Relaxed structures from a DFT study of interstitial N at the coincidence interface of NiAl(110) with O-terminated α-quartz SiO2(0001)

They can include metastable forms and reference structures, such as a clean host or a free molecule. Learned potentials proposed many of the starting structures, and made any amorphous part.

A periodic cell (Al92Ni92O96Si40), relaxed in r2SCAN with the first 54 atoms held:
320
Lattice="8.5906 0 0 0 20.2483 0 -0.2055 -1.1179 22.9978" pbc="T T T"
Al 0.323 1.729 0.011
Al 5.979 9.548 0.025
Al 0.394 13.598 -0.001
Ni 4.376 11.595 0.145
Ni 4.623 15.631 0.084
Ni 7.573 15.771 0.084
Al 6.074 5.73 0.183
Ni 1.766 19.882 0.2
Ni 4.412 19.917 0.238
Ni 7.407 20.069 0.189
Ni 7.306 3.6 0.286
Ni 2.131 4.267 0.263
Ni 1.568 7.398 0.301
Ni 7.726 11.599 0.334
Ni 4.506 3.777 0.377
Ni 7.671 7.635 0.387
Ni 3.167 9.546 0.438
Ni 1.755 11.624 0.533
O 2.204 10.683 20.132
Si 1.721 12.199 20.113
Si 6.151 -0.818 20.418
Si 1.805 7.101 20.401
Si 5.924 9.851 20.381
Si 6.051 14.707 20.443
Si 1.688 17.089 20.406
Si 5.831 4.633 20.533
Si 1.35 2.234 20.606
O 5.475 0.411 21.19
O 1.165 8.38 21.202
O 6.087 8.532 21.294
O 2.344 15.921 21.348
O 1.01 3.581 21.419
O 5.422 11.062 21.354
O 6.557 13.489 21.383
O 5.229 15.69 21.448
O 6.41 18.176 21.432
O 2.326 6.003 21.451
Al 2.36 9.73 21.535
O 0.728 17.831 21.503
O 6.87 3.853 21.569
O 1.46 12.817 21.64
O 1.416 0.973 21.668
O 4.889 5.296 21.715
Al -0.101 4.444 22.546
Al 3.287 5 22.596
Al 5.874 12.322 22.563
Al 5.809 16.915 22.613
Al 5.644 0.659 22.918
Al 0.334 8.46 22.94
Al 3.006 16.685 22.894
Al 0.069 16.781 22.876
Al 2.833 0.674 22.972
Al 2.891 12.56 22.989
Ni 1.487 14.754 22.977
Ni 4.697 13.731 1.823
Ni 4.661 17.787 1.84
Ni 7.377 17.81 1.771
Ni 7.428 13.735 1.921
Al 3.174 15.744 1.943
Ni 1.739 17.767 1.912
Ni 7.429 1.646 2.016
Al 0.364 3.649 2.04
Al 0.33 15.734 1.969
Al 6.059 15.758 1.973
Ni 1.72 1.553 2.073
Ni 4.571 1.603 2.087
Ni 7.557 5.649 2.066
Ni 4.496 5.67 2.066
Al 6.008 7.645 2.086
Al 3.198 7.732 2.057
Ni 7.48 9.659 2.06
Al 6.045 11.706 2.069
Ni 1.758 13.703 2.101
Al 0.269 19.817 2.058
Al 3.128 19.81 2.134
Al 6.006 19.859 2.07
Al 6.002 3.653 2.206
Ni 1.77 5.696 2.183
Ni 4.72 9.704 2.193
Al 3.118 3.585 2.256
Al 0.372 7.693 2.267
Ni 1.69 9.717 2.313
Al 0.283 11.713 2.32
Al 3.268 11.683 2.251
Al 0.272 17.76 3.933
Al 6.031 13.74 4.045
Ni 1.752 15.74 3.963
Ni 7.458 15.742 3.991
Ni 4.624 15.767 3.972
Al 3.19 17.767 3.958
Al 6.043 17.783 3.961
Al 0.285 1.58 4.113
Al 6.042 1.585 4.129
Ni 7.496 3.608 4.12
Al 0.32 5.634 4.143
Al 6.033 5.626 4.108
Ni 4.605 7.641 4.084
Ni 7.443 7.639 4.106
Al 0.294 13.742 4.113
Al 3.223 13.739 4.082
Ni 1.688 19.793 4.097
Ni 4.613 19.8 4.088
Ni 7.46 19.799 4.092
Al 3.145 1.57 4.154
Ni 1.685 3.599 4.189
Ni 4.597 3.597 4.181
Al 3.165 5.63 4.17
Ni 1.799 7.672 4.17
Al 0.288 9.693 4.221
Al 3.209 9.687 4.203
Al 6.065 9.677 4.163
Ni 1.773 11.717 4.244
Ni 4.663 11.701 4.218
Ni 7.42 11.734 4.221
Ni 1.718 17.764 5.912
Al 0.339 15.731 6.05
Al 3.176 15.741 6.031
Al 6.033 15.756 6.037
Ni 4.608 17.798 6.012
Ni 7.481 17.752 5.993
Ni 7.489 5.641 6.132
Al 6.028 7.637 6.131
Al 0.304 19.799 6.144
Al 3.139 19.817 6.093
Al 6.049 19.806 6.124
Ni 1.686 1.579 6.215
Ni 4.617 1.598 6.175
Ni 7.491 1.571 6.212
Al 0.3 3.613 6.228
Al 3.127 3.6 6.18
Al 6.078 3.588 6.192
Ni 4.616 5.591 6.156
Ni 1.709 5.652 6.184
Al 0.31 7.67 6.16
Al 3.193 7.651 6.161
Ni 1.746 9.711 6.231
Ni 4.63 9.668 6.223
Ni 7.456 9.682 6.181
Al 0.29 11.714 6.243
Al 3.21 11.705 6.222
Al 6.048 11.721 6.246
Ni 1.766 13.709 6.152
Ni 4.63 13.73 6.157
Ni 7.449 13.736 6.178
Al 3.097 17.778 7.92
Ni 7.504 15.768 8.021
Al 0.354 17.754 7.967
Al 6.057 17.768 8.031
Al 3.164 1.58 8.144
Al 3.158 5.624 8.143
Al 6.087 5.607 8.111
Ni 1.782 7.67 8.143
Ni 7.432 7.659 8.122
Ni 4.575 15.78 8.065
Ni 4.534 19.779 8.072
Al 6.067 1.508 8.212
Ni 4.558 3.589 8.15
Al 0.277 5.674 8.231
Ni 4.605 7.641 8.156
Al 0.273 9.681 8.197
Al 3.185 9.664 8.204
Al 6.067 9.68 8.173
Al 0.323 13.723 8.162
Al 3.232 13.705 8.181
Ni 1.827 15.683 8.181
Ni 7.506 19.79 8.191
Al 0.286 1.562 8.288
Ni 1.721 3.615 8.31
Ni 7.555 3.584 8.303
Ni 1.784 11.712 8.254
Ni 4.637 11.684 8.28
Al 5.967 13.812 8.274
Ni 1.752 19.829 8.265
Ni 7.384 11.761 8.354
Ni 4.479 17.743 9.746
Ni 7.565 17.819 9.847
Ni 1.726 17.782 9.914
Ni 4.581 1.567 10.033
Ni 1.772 5.647 10.026
Ni 4.661 5.693 9.959
Ni 4.681 9.64 10.029
Ni 7.463 13.796 10.024
Ni 1.836 1.587 10.085
Al 5.974 3.587 10.095
Ni 7.388 5.587 10.144
Ni 0.298 7.626 10.062
Ni 7.44 9.61 10.103
Ni 1.679 9.692 10.052
Ni 1.773 13.613 10.062
Al 0.347 15.774 10.131
Ni 5.906 19.693 10.148
Al 6.081 7.654 10.231
Ni 6.122 15.753 10.157
Ni 7.406 1.614 10.266
Al 3.221 11.571 10.335
Al 0.272 11.741 10.343
Al 3.338 15.764 10.331
Al 0.269 -0.448 10.404
Al 3.117 7.676 10.432
Al 3.253 3.658 10.491
Al 3.286 -0.496 10.597
Al 0.397 3.583 10.627
Al 5.992 11.809 10.61
O 2.959 14.466 11.545
O 4.446 12.33 11.645
O 7.566 11.296 11.704
Al 5.803 17.668 11.654
O 0.285 15.704 11.944
Al 5.489 0.744 12.214
Al 0.871 8.062 12.218
Si 7.235 15.553 12.207
O 0.629 4.191 12.322
O 3.625 4.157 12.254
Al 5.236 5.412 12.291
O 7.041 5.574 12.286
O 2.696 7.953 12.308
Al 0.328 17.683 12.261
O 0.231 19.62 12.27
O 3.133 19.598 12.379
O 7.162 1.328 12.475
Si 3.615 13.416 12.617
O 7.181 17.241 12.712
O 4.468 17.308 12.729
O 4.982 6.923 13.086
O 0.382 9.449 13.117
O 4.57 1.807 13.219
Si 8.315 5.184 13.18
Si 7.981 10.69 13.207
Si 8.316 0.551 13.3
O 2.548 12.497 13.435
Si 3.907 18.64 13.4
Si 3.997 3.221 13.534
O 5.332 -0.662 13.649
Si 3.751 7.78 13.557
O 6.984 14.75 13.614
O 0.562 6.609 13.696
O 4.464 14.221 13.712
O 1.226 17.569 13.691
O 0.834 1.606 13.831
O 6.58 10.262 13.856
O 5.23 4.281 13.978
O 0.074 11.901 14.037
O 4.227 9.202 14.158
O 7.671 -0.133 14.635
O 7.752 4.584 14.591
Si 5.767 14.47 14.643
O 2.868 3.099 14.672
O 2.961 6.976 14.718
Si 1.542 12.169 14.677
Si 5.607 9.57 14.918
O 3.353 18.288 14.877
Si 6.189 -0.593 15.073
Si 1.69 2.071 15.126
Si 1.895 17.552 15.105
Si 6.289 4.392 15.242
Si 1.424 6.889 15.153
O 1.944 10.823 15.504
O 6.05 13.116 15.477
O 6.274 8.238 15.568
O 1.521 13.421 15.687
O 5.537 15.676 15.699
O 1.93 16.045 15.665
O 2.215 0.724 15.831
O 0.995 8.301 15.807
O 6.186 18.228 15.768
O 5.471 0.504 16.003
O 6.194 3.034 16.068
O 1.315 5.631 16.131
O 5.839 5.657 16.116
O 5.308 10.625 16.085
O 0.898 2.961 16.237
O 1.182 18.492 16.218
Si 1.536 9.66 16.561
Si 1.652 14.761 16.583
Si 6.061 7.14 16.731
Si 5.702 12.077 16.661
Si 5.778 16.95 16.671
Si 1.744 -0.404 16.896
Si 5.673 1.784 16.953
Si 1.188 4.315 17.073
O 2.843 9.267 17.422
O 0.274 14.873 17.441
O 0.35 10.185 17.527
O 4.406 12.541 17.492
O 4.422 17.244 17.526
O 4.266 2.186 17.638
O 7.407 7.058 17.633
O 4.77 7.5 17.617
O 6.989 11.957 17.615
O 2.942 14.688 17.556
O 0.513 0.184 17.741
O 7.038 16.724 17.661
O 3.033 -0.733 17.802
O 2.545 4.161 17.979
O -0.14 4.595 17.969
O 6.767 1.44 18.065
Si 3.861 8.554 18.445
Si 3.844 13.706 18.447
Si 8.055 11.136 18.497
Si 8.153 15.896 18.483
Si 3.89 18.384 18.565
Si 3.597 3.159 18.734
Si 7.958 5.966 18.69
Si 8.045 0.778 18.777
O 0.782 16.754 19.111
O 4.807 9.607 19.212
O 0.377 12.271 19.222
O 5.093 14.408 19.174
O 5.23 19.029 19.161
O 0.659 6.541 19.435
O 4.828 3.902 19.503
O 0.152 1.989 19.577
O 3.04 7.698 19.552
O 7.31 10.237 19.616
O 2.9 13.135 19.599
O 6.742 5.654 19.704
O 7.592 -0.383 19.796
O 2.766 2.318 19.834
O 7.419 15.266 19.777
O 2.974 17.865 19.794

A periodic cell (Al92NNi92O96Si40), relaxed in r2SCAN with the first 54 atoms held:
321
Lattice="8.5906 0 0 0 20.2483 0 -0.2055 -1.1179 22.9978" pbc="T T T"
Al 0.323 1.729 0.011
Al 5.979 9.548 0.025
Al 0.394 13.598 -0.001
Ni 4.376 11.595 0.145
Ni 4.623 15.631 0.084
Ni 7.573 15.771 0.084
Al 6.074 5.73 0.183
Ni 1.766 19.882 0.2
Ni 4.412 19.917 0.238
Ni 7.407 20.069 0.189
Ni 7.306 3.6 0.286
Ni 2.131 4.267 0.263
Ni 1.568 7.398 0.301
Ni 7.726 11.599 0.334
Ni 4.506 3.777 0.377
Ni 7.671 7.635 0.387
Ni 3.167 9.546 0.438
Ni 1.755 11.624 0.533
O 2.204 10.683 20.132
Si 1.721 12.199 20.113
Si 6.151 -0.818 20.418
Si 1.805 7.101 20.401
Si 5.924 9.851 20.381
Si 6.051 14.707 20.443
Si 1.688 17.089 20.406
Si 5.831 4.633 20.533
Si 1.35 2.234 20.606
O 5.475 0.411 21.19
O 1.165 8.38 21.202
O 6.087 8.532 21.294
O 2.344 15.921 21.348
O 1.01 3.581 21.419
O 5.422 11.062 21.354
O 6.557 13.489 21.383
O 5.229 15.69 21.448
O 6.41 18.176 21.432
O 2.326 6.003 21.451
Al 2.36 9.73 21.535
O 0.728 17.831 21.503
O 6.87 3.853 21.569
O 1.46 12.817 21.64
O 1.416 0.973 21.668
O 4.889 5.296 21.715
Al -0.101 4.444 22.546
Al 3.287 5 22.596
Al 5.874 12.322 22.563
Al 5.809 16.915 22.613
Al 5.644 0.659 22.918
Al 0.334 8.46 22.94
Al 3.006 16.685 22.894
Al 0.069 16.781 22.876
Al 2.833 0.674 22.972
Al 2.891 12.56 22.989
Ni 1.487 14.754 22.977
Ni 4.701 13.739 1.829
Ni 4.663 17.797 1.835
Ni 7.379 17.819 1.78
Ni 7.428 13.747 1.917
Al 3.178 15.752 1.945
Ni 1.741 17.774 1.903
Ni 7.426 1.657 1.996
Al 0.369 3.663 2.028
Al 0.331 15.743 1.97
Al 6.059 15.768 1.979
Al 0.274 19.83 2.039
Ni 1.727 1.567 2.057
Ni 4.569 1.619 2.066
Ni 4.501 5.68 2.06
Ni 7.569 5.661 2.061
Al 3.205 7.744 2.052
Al 6.018 7.658 2.08
Ni 7.488 9.673 2.054
Al 6.054 11.721 2.071
Ni 1.761 13.715 2.1
Al 3.127 19.822 2.118
Al 6.004 19.871 2.054
Al 3.121 3.605 2.249
Al 6.009 3.672 2.197
Ni 1.772 5.712 2.179
Ni 4.728 9.72 2.187
Al 0.379 7.715 2.264
Ni 1.699 9.737 2.317
Al 0.284 11.733 2.322
Al 3.273 11.704 2.252
Al 0.28 17.784 3.92
Al 3.189 17.789 3.943
Ni 1.757 15.768 3.96
Ni 4.625 15.787 3.992
Ni 7.461 15.777 4
Al 6.04 17.805 3.963
Ni 4.604 19.825 4.05
Ni 7.466 19.821 4.046
Al 0.289 1.612 4.072
Al 3.148 1.604 4.125
Al 6.045 1.613 4.09
Ni 7.505 3.636 4.108
Al 0.324 5.667 4.142
Al 6.057 5.656 4.095
Ni 4.628 7.668 4.065
Ni 7.457 7.67 4.109
Al 0.303 13.771 4.116
Al 3.224 13.763 4.089
Al 6.041 13.77 4.053
Ni 1.693 19.828 4.064
Ni 1.687 3.639 4.173
Ni 4.609 3.63 4.16
Al 3.179 5.665 4.154
Ni 1.805 7.703 4.164
Al 0.292 9.721 4.22
Al 3.232 9.718 4.196
Al 6.083 9.71 4.157
Ni 1.779 11.73 4.243
Ni 4.68 11.736 4.217
Ni 7.433 11.765 4.235
Ni 1.727 17.828 5.897
Al 3.145 15.789 6.046
Ni 4.575 17.83 5.997
Ni 7.5 17.783 5.984
Ni 4.632 1.646 6.116
Ni 7.493 1.609 6.136
Al 3.14 3.646 6.145
Ni 4.655 5.634 6.124
Al 3.25 7.699 6.123
Al 6.047 7.687 6.122
Al 0.365 15.778 6.052
Al 6.038 15.79 6.055
Al 0.294 19.837 6.088
Al 6.051 19.839 6.051
Al 3.144 19.86 6.059
Ni 1.679 1.624 6.158
Al 6.095 3.641 6.171
Al 0.311 3.666 6.206
Ni 1.734 5.707 6.157
Ni 7.503 5.686 6.155
Al 0.328 7.718 6.17
Ni 1.769 9.745 6.203
Ni 4.671 9.731 6.216
Ni 7.47 9.729 6.195
Al 3.22 11.756 6.218
Ni 1.772 13.745 6.16
Ni 4.625 13.781 6.17
Ni 7.476 13.787 6.179
Al 0.308 11.755 6.252
Al 6.067 11.78 6.26
Ni 7.593 15.81 8.033
Al 0.358 17.821 7.976
Al 6.036 17.806 7.952
Al 3.088 17.853 7.957
Ni 4.589 19.849 8.002
Al 3.157 1.626 8.071
Al 6.072 1.598 8.122
Ni 4.562 3.641 8.111
Al 3.21 5.677 8.081
Al 6.092 5.676 8.123
Ni 1.903 7.733 8.086
Ni 7.397 7.729 8.11
Ni 4.488 15.84 8.051
Ni 7.477 19.85 8.113
Ni 1.699 -0.361 8.166
Al 0.285 1.641 8.211
Al 0.323 5.766 8.214
Ni 4.652 7.704 8.162
Al 0.323 9.713 8.2
Al 3.222 9.742 8.16
Al 6.073 9.749 8.211
Al 0.366 13.776 8.173
Al 3.224 13.773 8.212
Ni 1.745 3.676 8.266
Ni 7.598 3.714 8.304
Ni 1.799 11.777 8.268
Ni 4.643 11.755 8.274
Al 5.983 13.868 8.26
Ni 1.796 15.76 8.312
Ni 7.419 11.781 8.395
Ni 4.564 17.824 9.755
Ni 7.439 17.901 9.797
Ni 4.592 1.677 9.945
Ni 6.071 15.898 9.852
Ni 1.827 1.649 10.024
Ni 1.868 5.668 9.962
Ni 4.636 5.748 9.96
Ni 0.49 7.668 9.953
Ni 4.623 9.69 10.039
Ni 1.787 9.8 10.03
Ni 7.509 13.873 9.974
Ni 1.704 17.895 9.98
Ni 5.925 -0.444 10.149
Ni 7.39 1.722 10.114
Al 5.994 3.702 10.058
Ni 7.501 9.566 10.114
Ni 1.803 13.705 10.128
Al 3.291 -0.393 10.177
Ni 7.428 5.781 10.163
Al 0.127 -0.332 10.349
Al 3.27 11.689 10.35
Al 0.305 11.794 10.345
Al 0.244 15.965 10.288
Al 5.93 7.723 10.43
Al 3.295 15.896 10.409
Al 3.274 3.707 10.489
Al 3.08 7.734 10.456
Al 0.416 3.663 10.578
Al 6.049 11.75 10.579
N 7.7 7.849 11.138
O 4.554 12.391 11.633
O 7.613 11.398 11.723
O 3.115 14.572 11.661
Al 5.973 17.632 11.687
O 0.086 15.338 11.948
Al 5.52 1.001 12.012
Al 1.343 18.405 12.233
O 0.237 -0.415 12.289
O 3.614 4.11 12.294
O 0.621 4.216 12.3
Al 5.138 5.342 12.303
O 6.934 5.402 12.34
O 2.549 7.929 12.304
Al 0.649 8.005 12.298
O 4.494 17.208 12.556
O 7.077 1.485 12.654
Si 3.891 13.53 12.662
O 7.145 17.344 12.938
O 4.874 6.881 13.04
O 2.724 19.17 12.953
O 0.456 9.516 13.095
O 4.435 1.692 13.18
Si 8.251 5.111 13.199
Si 8.081 10.773 13.197
Si 8.149 16.149 13.216
Si 8.218 0.649 13.389
Si 3.682 7.81 13.501
O 5.053 14.293 13.508
Si 3.939 18.324 13.549
Si 3.969 3.14 13.561
O 0.471 6.596 13.707
O 2.878 12.716 13.677
O 0.936 17.147 13.671
O 5.172 19.365 13.844
O 6.705 10.358 13.921
O 0.306 11.984 13.914
O 0.744 1.662 13.963
O 5.208 4.173 14.027
O 4.304 9.222 14.011
O 7.531 15.108 14.302
O 7.594 -0.191 14.642
O 7.757 4.505 14.629
O 2.862 3.067 14.722
O 2.91 7.073 14.72
Si 1.717 12.162 14.701
Si 6.06 14.563 14.767
Si 5.632 9.616 14.859
O 3.342 17.576 14.877
Si 6.124 -0.639 15.14
Si 1.777 17.286 15.127
Si 1.681 2.066 15.204
Si 1.381 6.894 15.154
Si 6.277 4.362 15.267
O 2.02 10.738 15.437
O 6.204 13.146 15.524
O 6.257 8.284 15.555
O 2.221 0.695 15.85
O 0.928 8.289 15.83
O 5.47 15.663 15.799
O 1.516 15.862 15.763
O 1.521 13.244 15.88
O 5.44 0.533 16.007
O 5.84 5.693 16.048
O 5.255 10.682 16.003
O 6.17 18.247 15.97
O 1.165 18.487 15.995
O 1.327 5.613 16.111
O 6.193 3.063 16.179
O 0.927 2.939 16.346
Si 1.541 9.644 16.544
Si 5.713 12.088 16.645
Si 6.053 7.16 16.7
Si 1.548 14.592 16.744
Si 1.72 -0.481 16.833
Si 5.783 16.911 16.785
Si 5.664 1.774 16.996
Si 1.204 4.333 17.11
O 2.83 9.239 17.423
O 4.4 12.611 17.414
O 0.369 10.233 17.49
O 7.392 7.062 17.615
O 4.767 7.496 17.603
O 2.91 14.725 17.599
O 0.484 0.045 17.711
O 4.25 2.156 17.679
O 6.934 11.896 17.665
O 0.224 14.652 17.668
O 7.106 16.643 17.672
O 4.458 17.137 17.692
O 3.004 19.349 17.699
O 2.568 4.197 18.009
O -0.131 4.621 17.988
O 6.777 1.387 18.075
Si 3.864 8.544 18.445
Si 3.854 13.722 18.438
Si 8.056 11.116 18.508
Si 8.172 15.839 18.562
Si 3.889 18.354 18.605
Si 7.946 5.991 18.693
Si 8.066 0.722 18.761
Si 3.601 3.167 18.754
O 0.83 16.728 19.083
O 4.813 9.606 19.201
O 0.365 12.258 19.239
O 5.126 14.401 19.152
O 5.209 19.078 19.154
O 0.651 6.574 19.426
O 0.21 1.938 19.521
O 4.85 3.899 19.494
O 3.05 7.689 19.558
O 7.33 10.198 19.624
O 2.915 13.113 19.578
O 6.737 5.668 19.71
O 7.604 -0.41 19.805
O 2.78 2.337 19.864
O 7.428 15.335 19.888
O 2.962 17.92 19.85

A periodic cell (Al92NNi92O96Si40), relaxed in r2SCAN with the first 54 atoms held:
321
Lattice="8.5906 0 0 0 20.2483 0 -0.2055 -1.1179 22.9978" pbc="T T T"
Al 0.323 1.729 0.011
Al 5.979 9.548 0.025
Al 0.394 13.598 -0.001
Ni 4.376 11.595 0.145
Ni 4.623 15.631 0.084
Ni 7.573 15.771 0.084
Al 6.074 5.73 0.183
Ni 1.766 19.882 0.2
Ni 4.412 19.917 0.238
Ni 7.407 20.069 0.189
Ni 7.306 3.6 0.286
Ni 2.131 4.267 0.263
Ni 1.568 7.398 0.301
Ni 7.726 11.599 0.334
Ni 4.506 3.777 0.377
Ni 7.671 7.635 0.387
Ni 3.167 9.546 0.438
Ni 1.755 11.624 0.533
O 2.204 10.683 20.132
Si 1.721 12.199 20.113
Si 6.151 -0.818 20.418
Si 1.805 7.101 20.401
Si 5.924 9.851 20.381
Si 6.051 14.707 20.443
Si 1.688 17.089 20.406
Si 5.831 4.633 20.533
Si 1.35 2.234 20.606
O 5.475 0.411 21.19
O 1.165 8.38 21.202
O 6.087 8.532 21.294
O 2.344 15.921 21.348
O 1.01 3.581 21.419
O 5.422 11.062 21.354
O 6.557 13.489 21.383
O 5.229 15.69 21.448
O 6.41 18.176 21.432
O 2.326 6.003 21.451
Al 2.36 9.73 21.535
O 0.728 17.831 21.503
O 6.87 3.853 21.569
O 1.46 12.817 21.64
O 1.416 0.973 21.668
O 4.889 5.296 21.715
Al -0.101 4.444 22.546
Al 3.287 5 22.596
Al 5.874 12.322 22.563
Al 5.809 16.915 22.613
Al 5.644 0.659 22.918
Al 0.334 8.46 22.94
Al 3.006 16.685 22.894
Al 0.069 16.781 22.876
Al 2.833 0.674 22.972
Al 2.891 12.56 22.989
Ni 1.487 14.754 22.977
Ni 4.703 13.733 1.818
Ni 4.662 17.793 1.836
Ni 7.374 17.814 1.767
Ni 7.427 13.737 1.922
Al 3.177 15.747 1.943
Ni 1.737 17.771 1.904
Ni 7.423 1.648 2.008
Al 0.362 3.654 2.037
Al 3.203 7.734 2.05
Al 0.328 15.737 1.968
Al 6.058 15.761 1.979
Al 0.268 19.822 2.046
Ni 1.719 1.558 2.068
Ni 4.571 1.61 2.08
Ni 4.498 5.671 2.066
Ni 7.56 5.656 2.063
Al 6.008 7.65 2.082
Ni 7.481 9.664 2.055
Al 6.047 11.711 2.068
Ni 1.757 13.709 2.095
Al 3.125 19.816 2.123
Al 6.004 19.864 2.062
Al 6.006 3.66 2.204
Ni 1.77 5.701 2.181
Ni 4.72 9.71 2.185
Al 3.271 11.693 2.248
Al 3.116 3.59 2.251
Al 0.378 7.702 2.265
Ni 1.701 9.723 2.308
Al 0.288 11.718 2.319
Al 0.268 17.769 3.915
Al 3.19 17.772 3.939
Al 6.035 13.745 4.045
Ni 1.751 15.748 3.957
Ni 7.457 15.749 4.002
Ni 4.625 15.767 3.99
Al 6.04 17.788 3.962
Al 0.279 1.595 4.096
Al 3.142 1.58 4.138
Al 6.041 1.595 4.115
Ni 7.495 3.628 4.124
Al 0.321 5.645 4.138
Al 6.039 5.636 4.101
Ni 4.603 7.644 4.08
Ni 7.444 7.656 4.098
Al 0.298 13.748 4.111
Al 3.22 13.75 4.073
Ni 1.685 19.812 4.071
Ni 4.605 19.804 4.062
Ni 7.459 19.811 4.07
Ni 1.684 3.614 4.185
Ni 4.596 3.607 4.169
Al 3.168 5.636 4.163
Ni 1.819 7.678 4.166
Al 0.313 9.701 4.206
Al 3.219 9.695 4.2
Al 6.054 9.688 4.15
Ni 1.791 11.722 4.243
Ni 4.655 11.715 4.222
Ni 7.425 11.735 4.215
Ni 1.72 17.805 5.873
Al 0.359 15.753 6.044
Al 3.139 15.769 6.032
Al 6.037 15.766 6.05
Ni 4.576 17.806 5.999
Ni 7.492 17.762 5.982
Ni 4.611 1.607 6.143
Ni 4.613 5.589 6.141
Ni 7.493 5.642 6.132
Al 6.019 7.644 6.11
Al 0.339 7.668 6.132
Ni 7.471 9.677 6.105
Ni 1.776 13.727 6.142
Ni 4.61 13.761 6.136
Al 0.294 19.812 6.114
Al 3.137 19.827 6.076
Al 6.037 19.814 6.085
Ni 1.681 1.581 6.182
Ni 7.483 1.583 6.192
Al 0.303 3.622 6.223
Al 3.126 3.604 6.169
Al 6.073 3.598 6.183
Ni 1.726 5.644 6.172
Al 3.205 7.66 6.183
Ni 1.791 9.713 6.235
Ni 4.609 9.689 6.235
Al 0.306 11.727 6.236
Al 3.209 11.72 6.25
Al 6.055 11.743 6.233
Ni 7.468 13.751 6.174
Al 3.077 17.8 7.946
Ni 7.46 7.647 8.028
Ni 4.484 15.796 8.028
Ni 7.595 15.775 8.026
Al 0.365 17.776 7.954
Al 6.033 17.77 7.971
Al 3.151 1.589 8.106
Ni 4.54 3.616 8.144
Al 6.089 5.621 8.11
Al 3.174 5.66 8.137
Al 0.269 9.687 8.102
Al 6.125 9.691 8.079
Ni 4.545 19.794 8.054
Ni 7.477 19.799 8.141
Al 6.044 1.53 8.173
Al 0.287 5.68 8.238
Ni 1.781 7.675 8.159
Ni 4.636 7.673 8.181
Al 0.369 13.745 8.156
Al 3.224 13.713 8.191
Al 5.96 13.848 8.223
Ni 1.723 19.845 8.222
Al 0.288 1.59 8.25
Ni 1.735 3.646 8.313
Ni 7.545 3.606 8.279
Al 3.197 9.687 8.298
Ni 1.773 11.726 8.295
Ni 4.666 11.713 8.271
Ni 7.403 11.81 8.342
Ni 1.795 15.696 8.307
Ni 6.069 15.869 9.839
Ni 4.53 17.768 9.762
Ni 7.484 17.845 9.796
Ni 7.473 13.874 9.937
Ni 4.551 1.598 10.001
Ni 1.809 5.711 10.027
Ni 4.663 5.771 9.971
Ni 7.497 9.674 10.015
Ni 1.692 17.821 9.954
Ni 1.839 1.604 10.062
Al 5.95 3.611 10.079
Ni 0.246 7.611 10.066
Ni 5.034 9.699 10.059
Ni 1.374 9.755 10.089
Ni 1.817 13.637 10.114
Ni 7.389 1.661 10.171
Ni 7.399 5.534 10.158
Al 6.246 7.644 10.198
Ni 5.915 19.732 10.167
Al 0.146 -0.375 10.339
Al 0.261 15.885 10.313
Al 3.293 -0.485 10.433
N 3.22 9.713 10.385
Al 3.278 11.617 10.354
Al 0.235 11.844 10.366
Al 3.3 15.812 10.355
Al 3.255 3.696 10.492
Al 3.126 7.783 10.485
Al 0.417 3.613 10.617
Al 6.105 11.828 10.626
O 4.542 12.318 11.64
O 3.153 14.532 11.65
Al 5.999 17.523 11.655
O 7.601 11.495 11.799
O 0.194 15.343 12.012
Al 5.522 0.897 12.084
Al 0.852 8.038 12.235
Al 1.36 18.363 12.178
O 0.315 -0.427 12.31
O 3.632 4.146 12.27
O 0.651 4.204 12.325
Al 5.248 5.391 12.29
O 7.052 5.578 12.322
O 2.684 7.906 12.343
O 7.115 1.444 12.6
O 2.903 19.204 12.553
Si 3.924 13.5 12.658
O 4.61 17.171 12.687
O 7.23 17.38 12.883
O 4.952 6.854 13.144
O 0.435 9.491 13.069
O 4.465 1.729 13.18
Si 8.335 5.181 13.197
Si 8.109 10.786 13.214
Si 8.202 16.179 13.228
Si 8.272 0.659 13.369
Si 4.017 18.427 13.441
Si 4.002 3.184 13.531
O 5.114 14.259 13.476
Si 3.776 7.805 13.566
O 0.582 6.618 13.722
O 2.927 12.712 13.701
O 0.986 17.229 13.678
O 5.228 19.514 13.733
O 0.781 1.697 13.931
O 0.366 11.975 13.929
O 5.277 4.194 13.964
O 4.368 9.248 14.018
O 6.76 10.389 13.987
O 7.55 15.176 14.331
O 7.637 -0.15 14.641
O 7.788 4.57 14.612
O 2.907 3.096 14.71
Si 1.76 12.181 14.726
O 2.972 7.136 14.801
Si 6.079 14.584 14.758
O 3.294 17.92 14.806
Si 5.672 9.645 14.896
Si 6.151 -0.59 15.094
Si 1.813 17.382 15.133
Si 1.714 2.098 15.181
Si 6.31 4.393 15.238
Si 1.431 6.932 15.181
O 2.059 10.768 15.48
O 6.241 13.182 15.539
O 6.274 8.307 15.594
O 1.716 15.909 15.699
O 2.212 0.697 15.813
O 0.937 8.321 15.84
O 5.44 15.683 15.77
O 6.143 18.247 15.84
O 1.554 13.298 15.872
O 5.459 0.542 16.001
O 5.844 5.698 16.045
O 5.267 10.715 16.026
O 6.213 3.072 16.127
O 1.36 5.65 16.138
O 1.142 18.485 16.083
O 0.961 2.968 16.323
Si 1.547 9.667 16.565
Si 6.056 7.162 16.711
Si 5.72 12.129 16.653
Si 1.582 14.661 16.713
Si 5.755 16.954 16.731
Si 1.704 -0.434 16.85
Si 5.667 1.808 16.971
Si 1.22 4.356 17.11
O 2.826 9.247 17.45
O 4.39 12.668 17.382
O 0.362 10.265 17.49
O 0.204 14.779 17.548
O 4.246 2.195 17.638
O 7.394 7.063 17.624
O 4.764 7.489 17.61
O 4.409 17.22 17.596
O 2.978 -0.812 17.749
O 0.457 0.122 17.687
O 6.92 11.935 17.697
O 2.884 14.764 17.657
O 7.053 16.719 17.668
O 2.569 4.216 18.027
O -0.129 4.621 17.974
O 6.752 1.433 18.082
Si 3.844 13.74 18.448
Si 3.867 8.54 18.453
Si 8.05 11.14 18.516
Si 8.142 15.896 18.527
Si 3.872 18.39 18.592
Si 3.6 3.172 18.749
Si 7.95 5.986 18.692
Si 8.04 0.758 18.763
O 0.802 16.756 19.088
O 4.819 9.606 19.199
O 0.37 12.283 19.235
O 5.115 14.415 19.159
O 5.208 19.069 19.155
O 0.655 6.567 19.426
O 0.188 1.957 19.54
O 4.849 3.888 19.501
O 3.056 7.688 19.568
O 7.332 10.212 19.629
O 2.93 13.096 19.585
O 6.739 5.661 19.706
O 7.593 -0.401 19.785
O 2.772 2.323 19.842
O 7.417 15.32 19.837
O 2.963 17.903 19.829
